Relaxed crystal structures

DyCuAs2 (P4/nmm), relaxed in PBE:
{"group": "P4/nmm", "origin": 2, "cell": {"a": 3.91, "c": 9.855}, "sites": [["Dy", "2c", 0.25, 0.25, 0.2629], ["Cu", "2a", 0.75, 0.25, 0], ["As", "2b", 0.75, 0.25, 0.5], ["As", "2c", 0.25, 0.25, 0.8394]]}

Dy3Cu3Sb4 (I-43d), relaxed in PBE:
{"group": "I-43d", "cell": {"a": 9.588}, "sites": [["Dy", "12a", 0.375, 0, 0.25], ["Cu", "12b", 0.875, 0, 0.25], ["Sb", "16c", 0.0805, 0.0805, 0.0805]]}

DyNiSb (F-43m), relaxed in PBE:
{"group": "F-43m", "cell": {"a": 6.354}, "sites": [["Dy", "4a", 0, 0, 0], ["Sb", "4b", 0.5, 0.5, 0.5], ["Ni", "4c", 0.25, 0.25, 0.25]]}

DyPtSb (F-43m), relaxed in PBE:
{"group": "F-43m", "cell": {"a": 6.613}, "sites": [["Dy", "4a", 0, 0, 0], ["Sb", "4b", 0.5, 0.5, 0.5], ["Pt", "4c", 0.25, 0.25, 0.25]]}

DyPtP (P-6m2), relaxed in PBE:
{"group": "P-6m2", "cell": {"a": 4.126, "c": 3.897}, "sites": [["Dy", "1a", 0, 0, 0], ["P", "1d", "1/3", "2/3", 0.5], ["Pt", "1f", "2/3", "1/3", 0.5]]}

DyHTe (P-6m2), relaxed in PBE:
{"group": "P-6m2", "cell": {"a": 3.999, "c": 4.218}, "sites": [["Te", "1a", 0, 0, 0], ["Dy", "1d", "1/3", "2/3", 0.5], ["H", "1f", "2/3", "1/3", 0.5]]}

Dy2CBr2 (P-3m1), relaxed in PBE:
{"group": "P-3m1", "cell": {"a": 3.767, "c": 10.783}, "sites": [["C", "1a", 0, 0, 0], ["Dy", "2d", "1/3", "2/3", 0.1237], ["Br", "2d", "1/3", "2/3", 0.6969]]}

Dy2CI2 (P-3m1), relaxed in PBE:
{"group": "P-3m1", "cell": {"a": 3.869, "c": 11.497}, "sites": [["C", "1a", 0, 0, 0], ["Dy", "2d", "1/3", "2/3", 0.1141], ["I", "2d", "1/3", "2/3", 0.6975]]}

Dy3Au3Sb4 (I-43d), relaxed in PBE:
{"group": "I-43d", "cell": {"a": 9.934}, "sites": [["Dy", "12a", 0.375, 0, 0.25], ["Au", "12b", 0.875, 0, 0.25], ["Sb", "16c", 0.0893, 0.0893, 0.0893]]}

DyPdSb (F-43m), relaxed in PBE:
{"group": "F-43m", "cell": {"a": 6.598}, "sites": [["Dy", "4a", 0, 0, 0], ["Sb", "4b", 0.5, 0.5, 0.5], ["Pd", "4c", 0.25, 0.25, 0.25]]}

DyPd2Sb (Fm-3m), relaxed in PBE:
{"group": "Fm-3m", "cell": {"a": 6.814}, "sites": [["Dy", "4a", 0, 0, 0], ["Sb", "4b", 0.5, 0.5, 0.5], ["Pd", "8c", 0.25, 0.25, 0.25]]}

DyRhTe (F-43m), relaxed in PBE:
{"group": "F-43m", "cell": {"a": 6.525}, "sites": [["Dy", "4a", 0, 0, 0], ["Te", "4b", 0.5, 0.5, 0.5], ["Rh", "4c", 0.25, 0.25, 0.25]]}
